Relaxed surfaces of Pd2SiZn (P21)

Miller indices refer to the conventional cell with roughly a = 4.9 Å, b = 4.8 Å, c = 4.8 Å, beta = 92.6°. A slab's termination, or an adsorbate's site, needn't be the most stable one. Unless it was free, the lattice is the bulk crystal's, which may come from another functional.

A (10-2) slab with OH added as an adsorbate (HOPd32Si16Zn16), relaxed in RPBE with the first 32 atoms held:
66
Lattice="9.8032 0 0 0 10.801 0 0 0 21.5766" pbc="T T F"
Zn 4.304 1.411 6.034
Zn 9.205 1.411 6.034
Zn 1.713 3.021 6.004
Zn 6.614 3.021 6.004
Pd 4.184 4.04 6.049
Pd 9.085 4.04 6.049
Pd 3.072 6.701 6.198
Pd 7.973 6.701 6.198
Pd 0.66 8.413 6.241
Pd 5.561 8.413 6.241
Si 3.122 9.134 6.162
Si 8.023 9.134 6.162
Pd 1.823 0.404 6.525
Pd 6.725 0.404 6.525
Si 0.69 5.975 6.487
Si 5.591 5.975 6.487
Pd 4.258 10.451 8.075
Pd 9.159 10.451 8.075
Si 3.245 4.812 8.173
Si 8.147 4.812 8.173
Pd 3.179 2.324 8.361
Pd 8.08 2.324 8.361
Zn 4.201 7.765 8.364
Zn 9.103 7.765 8.364
Pd 0.743 3.99 8.526
Pd 5.645 3.99 8.526
Zn 1.76 9.408 8.462
Zn 6.662 9.408 8.462
Si 0.845 1.51 8.759
Si 5.746 1.51 8.759
Pd 1.735 6.698 8.754
Pd 6.636 6.698 8.754
Si 3.297 0.446 10.298
Si 8.182 0.462 10.318
Pd 4.19 6.058 10.308
Pd 9.1 6.052 10.317
Pd 3.206 8.776 10.538
Pd 8.103 8.767 10.544
Zn 9.107 3.327 10.606
Zn 4.232 3.362 10.639
Zn 1.769 4.983 10.713
Zn 6.654 4.98 10.707
Pd 0.724 10.429 10.711
Pd 5.644 10.44 10.705
Si 0.805 7.94 10.902
Si 5.698 7.943 10.883
Pd 1.799 2.3 10.985
Pd 6.693 2.309 11.126
Pd 4.232 1.504 12.482
Pd 9.183 1.53 12.548
Si 3.165 6.736 12.606
Si 8.063 6.767 12.571
Pd 3.133 4.299 12.849
Pd 8.049 4.352 12.796
Si 0.694 3.606 12.907
Pd 0.65 6.039 12.872
Pd 5.537 6.005 12.869
Zn 1.844 0.519 13.035
Zn 6.773 0.468 13.049
Pd 1.765 8.691 13.019
Pd 6.644 8.668 13.015
Zn 4.189 9.7 13.067
Zn 9.084 9.699 13.065
Si 5.614 3.568 13.182
O 5.885 2.95 14.751
H 5.19 3.176 15.393

A (10-2) slab with CO2H added as an adsorbate (CHO2Pd32Si16Zn16), relaxed in RPBE with the first 32 atoms held:
68
Lattice="9.8032 0 0 0 10.801 0 0 0 21.5766" pbc="T T F"
Zn 4.304 1.411 6.034
Zn 9.205 1.411 6.034
Zn 1.713 3.021 6.004
Zn 6.614 3.021 6.004
Pd 4.184 4.04 6.049
Pd 9.085 4.04 6.049
Pd 3.072 6.701 6.198
Pd 7.973 6.701 6.198
Pd 0.66 8.413 6.241
Pd 5.561 8.413 6.241
Si 3.122 9.134 6.162
Si 8.023 9.134 6.162
Pd 1.823 0.404 6.525
Pd 6.725 0.404 6.525
Si 0.69 5.975 6.487
Si 5.591 5.975 6.487
Pd 4.258 10.451 8.075
Pd 9.159 10.451 8.075
Si 3.245 4.812 8.173
Si 8.147 4.812 8.173
Pd 3.179 2.324 8.361
Pd 8.08 2.324 8.361
Zn 4.201 7.765 8.364
Zn 9.103 7.765 8.364
Pd 0.743 3.99 8.526
Pd 5.645 3.99 8.526
Zn 1.76 9.408 8.462
Zn 6.662 9.408 8.462
Si 0.845 1.51 8.759
Si 5.746 1.51 8.759
Pd 1.735 6.698 8.754
Pd 6.636 6.698 8.754
Si 8.197 0.437 10.293
Si 3.278 0.452 10.326
Pd 4.198 6.051 10.317
Pd 9.095 6.063 10.305
Pd 3.205 8.763 10.538
Pd 8.107 8.772 10.538
Zn 4.198 3.341 10.598
Zn 9.129 3.373 10.628
Zn 1.755 4.979 10.71
Zn 6.677 4.987 10.713
Pd 0.753 10.437 10.741
Pd 5.629 10.423 10.707
Si 0.794 7.948 10.876
Si 5.709 7.94 10.897
Pd 6.694 2.309 10.974
Pd 1.796 2.294 11.118
Pd 4.28 1.53 12.517
Pd 9.097 1.52 12.451
Si 8.074 6.741 12.607
Si 3.169 6.783 12.575
Pd 3.156 4.365 12.802
Si 5.59 3.599 12.904
Pd 8.03 4.303 12.861
Pd 0.639 6.008 12.887
Pd 5.557 6.037 12.869
Zn 6.731 0.52 13.031
Pd 1.736 8.682 13
Pd 6.661 8.687 13.017
Si 0.729 3.557 13.089
Zn 4.161 9.708 13.058
Zn 9.081 9.711 13.057
Zn 1.83 0.526 13.207
C 1.071 2.781 14.886
O 1.507 1.631 15.076
H 0.478 4.397 15.68
O 0.797 3.522 15.984

A (10-2) slab with CO2H added as an adsorbate (CHO2Pd32Si16Zn16), relaxed in RPBE with the first 32 atoms held:
68
Lattice="9.8032 0 0 0 10.801 0 0 0 21.5766" pbc="T T F"
Zn 4.304 1.411 6.034
Zn 9.205 1.411 6.034
Zn 1.713 3.021 6.004
Zn 6.614 3.021 6.004
Pd 4.184 4.04 6.049
Pd 9.085 4.04 6.049
Pd 3.072 6.701 6.198
Pd 7.973 6.701 6.198
Pd 0.66 8.413 6.241
Pd 5.561 8.413 6.241
Si 3.122 9.134 6.162
Si 8.023 9.134 6.162
Pd 1.823 0.404 6.525
Pd 6.725 0.404 6.525
Si 0.69 5.975 6.487
Si 5.591 5.975 6.487
Pd 4.258 10.451 8.075
Pd 9.159 10.451 8.075
Si 3.245 4.812 8.173
Si 8.147 4.812 8.173
Pd 3.179 2.324 8.361
Pd 8.08 2.324 8.361
Zn 4.201 7.765 8.364
Zn 9.103 7.765 8.364
Pd 0.743 3.99 8.526
Pd 5.645 3.99 8.526
Zn 1.76 9.408 8.462
Zn 6.662 9.408 8.462
Si 0.845 1.51 8.759
Si 5.746 1.51 8.759
Pd 1.735 6.698 8.754
Pd 6.636 6.698 8.754
Si 3.297 0.445 10.329
Si 8.221 0.453 10.327
Pd 4.189 6.066 10.304
Pd 9.084 6.063 10.316
Zn 4.203 3.37 10.605
Zn 9.109 3.364 10.61
Pd 3.178 8.773 10.603
Pd 8.124 8.78 10.582
Zn 1.747 4.99 10.705
Zn 6.652 4.989 10.707
Pd 0.727 10.413 10.746
Pd 5.638 10.434 10.698
Si 0.808 7.941 10.909
Si 5.716 7.948 10.865
Pd 1.803 2.305 10.968
Pd 6.704 2.305 10.985
Pd 4.274 1.567 12.52
Pd 9.168 1.563 12.536
Si 3.118 6.773 12.514
Si 8.002 6.776 12.548
Pd 3.094 4.339 12.83
Pd 8.003 4.347 12.836
Si 0.662 3.623 12.92
Si 5.572 3.625 12.923
Pd 0.609 6.078 12.857
Pd 5.504 6.051 12.858
Zn 1.827 0.607 13.019
Pd 6.61 8.726 12.999
Zn 6.738 0.57 13.054
Pd 1.797 8.762 13.108
Zn 4.195 9.786 13.067
Zn 8.948 9.916 13.474
C 1.147 8.862 15.065
O 9.779 9.237 15.338
O 1.932 8.454 16.086
H 1.399 8.529 16.912

A (10-2) slab with CO2H added as an adsorbate (CHO2Pd32Si16Zn16), relaxed in RPBE with the first 32 atoms held:
68
Lattice="9.8032 0 0 0 10.801 0 0 0 21.5766" pbc="T T F"
Zn 4.304 1.411 6.034
Zn 9.205 1.411 6.034
Zn 1.713 3.021 6.004
Zn 6.614 3.021 6.004
Pd 4.184 4.04 6.049
Pd 9.085 4.04 6.049
Pd 3.072 6.701 6.198
Pd 7.973 6.701 6.198
Pd 0.66 8.413 6.241
Pd 5.561 8.413 6.241
Si 3.122 9.134 6.162
Si 8.023 9.134 6.162
Pd 1.823 0.404 6.525
Pd 6.725 0.404 6.525
Si 0.69 5.975 6.487
Si 5.591 5.975 6.487
Pd 4.258 10.451 8.075
Pd 9.159 10.451 8.075
Si 3.245 4.812 8.173
Si 8.147 4.812 8.173
Pd 3.179 2.324 8.361
Pd 8.08 2.324 8.361
Zn 4.201 7.765 8.364
Zn 9.103 7.765 8.364
Pd 0.743 3.99 8.526
Pd 5.645 3.99 8.526
Zn 1.76 9.408 8.462
Zn 6.662 9.408 8.462
Si 0.845 1.51 8.759
Si 5.746 1.51 8.759
Pd 1.735 6.698 8.754
Pd 6.636 6.698 8.754
Si 8.195 0.442 10.324
Si 3.319 0.451 10.329
Pd 4.188 6.065 10.32
Pd 9.095 6.063 10.304
Pd 3.202 8.776 10.546
Zn 4.21 3.364 10.61
Zn 9.105 3.366 10.606
Pd 8.071 8.761 10.604
Zn 1.755 4.99 10.708
Zn 6.648 4.999 10.711
Pd 0.727 10.425 10.714
Pd 5.647 10.414 10.731
Si 0.809 7.941 10.904
Si 5.714 7.932 10.941
Pd 1.805 2.305 10.987
Pd 6.706 2.309 10.99
Pd 4.272 1.578 12.54
Pd 9.181 1.561 12.52
Si 8.044 6.808 12.532
Si 3.135 6.788 12.558
Pd 3.113 4.355 12.835
Pd 8.015 4.364 12.826
Si 0.672 3.637 12.918
Si 5.58 3.643 12.92
Pd 0.625 6.073 12.86
Pd 5.526 6.092 12.873
Zn 6.746 0.597 13.038
Pd 1.765 8.735 13.021
Zn 1.865 0.56 13.052
Zn 4.195 9.768 13.072
Zn 9.122 9.757 13.074
Pd 6.705 8.794 13.185
C 6.553 8.645 15.254
O 5.966 7.734 15.807
O 7.178 9.64 15.98
H 7.035 9.412 16.927
